Relaxed surfaces of YNi5 (P6/mmm)

Miller indices refer to the conventional cell with roughly a = 4.9 Å, c = 4.0 Å. A slab's termination, or an adsorbate's site, needn't be the most stable one. Unless it was free, the lattice is the bulk crystal's, which may come from another functional.

A (0001) slab with Ni3Y2 beyond the crystal's formula (Ni13Y4, net moment 4.3 μB), relaxed in r2SCAN:
17
Lattice="4.8424 0 0 -2.4212 4.1936 0 0 0 27.0389" pbc="T T F"
Y 0 0 8.195
Ni 2.421 0 9.596
Ni -1.211 2.097 9.596
Ni 1.211 2.097 9.596
Ni 2.421 1.398 11.531
Ni 0 2.796 11.531
Y 0 0 11.683
Ni 2.421 0 13.519
Ni -1.211 2.097 13.519
Ni 1.211 2.097 13.519
Y 0 0 15.356
Ni 2.421 1.398 15.508
Ni 0 2.796 15.508
Ni 2.421 0 17.443
Ni -1.211 2.097 17.443
Ni 1.211 2.097 17.443
Y 0 0 18.844

A (0001) slab with Y2 beyond the crystal's formula (Ni30Y8, net moment 9.6 μB), relaxed in r2SCAN:
38
Lattice="4.8424 0 0 0 8.3873 0 0 0 27.0389" pbc="T T F"
Ni 0 5.826 7.671
Ni 2.421 6.754 7.671
Y 0 0.095 8.023
Y 2.421 4.098 8.023
Ni 2.421 0.01 9.551
Ni 1.211 2.097 9.608
Ni 3.632 2.097 9.608
Ni 0 4.183 9.551
Ni 1.211 6.29 9.636
Ni 3.632 6.29 9.636
Ni 2.421 1.381 11.53
Ni 0 2.813 11.53
Y 2.421 4.202 11.641
Ni 0 5.561 11.559
Ni 2.421 7.02 11.559
Y 0 8.379 11.641
Ni 2.421 0 13.519
Ni 1.211 2.097 13.509
Ni 3.632 2.097 13.509
Ni 0 4.194 13.519
Ni 1.211 6.29 13.53
Ni 3.632 6.29 13.53
Y 0 0.009 15.398
Y 2.421 4.185 15.398
Ni 2.421 1.368 15.48
Ni 0 2.826 15.48
Ni 0 5.574 15.509
Ni 2.421 7.007 15.509
Ni 1.211 2.097 17.403
Ni 3.632 2.097 17.403
Ni 1.211 6.29 17.431
Ni 3.632 6.29 17.431
Ni 0 4.204 17.488
Ni 2.421 8.377 17.488
Y 2.421 4.289 19.016
Y 0 8.292 19.016
Ni 2.421 1.633 19.368
Ni 0 2.561 19.368

A (0001) slab with Ni3Y3 beyond the crystal's formula (Ni28Y8, net moment 9.6 μB), relaxed in r2SCAN:
36
Lattice="4.8424 0 0 0 8.3873 0 0 0 27.0389" pbc="T T F"
Ni 2.421 1.421 7.706
Y 2.421 4.201 8.131
Y 0 8.381 8.058
Ni 1.203 2.11 9.604
Ni 3.639 2.11 9.604
Ni 0 4.203 9.618
Ni 1.209 6.279 9.596
Ni 3.634 6.279 9.596
Ni 2.421 8.37 9.581
Ni 2.421 1.385 11.545
Ni 0 2.802 11.54
Ni 0 5.602 11.542
Ni 2.421 6.984 11.53
Y 0 0.004 11.651
Y 2.421 4.189 11.671
Ni 2.421 0 13.519
Ni 1.211 2.094 13.519
Ni 3.632 2.094 13.519
Ni 0 4.194 13.519
Ni 1.211 6.293 13.52
Ni 3.632 6.293 13.52
Y 2.421 4.198 15.368
Y 0 8.383 15.388
Ni 2.421 1.404 15.509
Ni 0 2.785 15.497
Ni 0 5.585 15.499
Ni 2.421 7.002 15.494
Ni 1.209 2.108 17.443
Ni 3.634 2.108 17.443
Ni 0 4.184 17.421
Ni 1.203 6.277 17.435
Ni 3.639 6.277 17.435
Ni 2.421 0.017 17.458
Y 2.421 4.186 18.908
Y 0 0.007 18.981
Ni 2.421 6.967 19.333
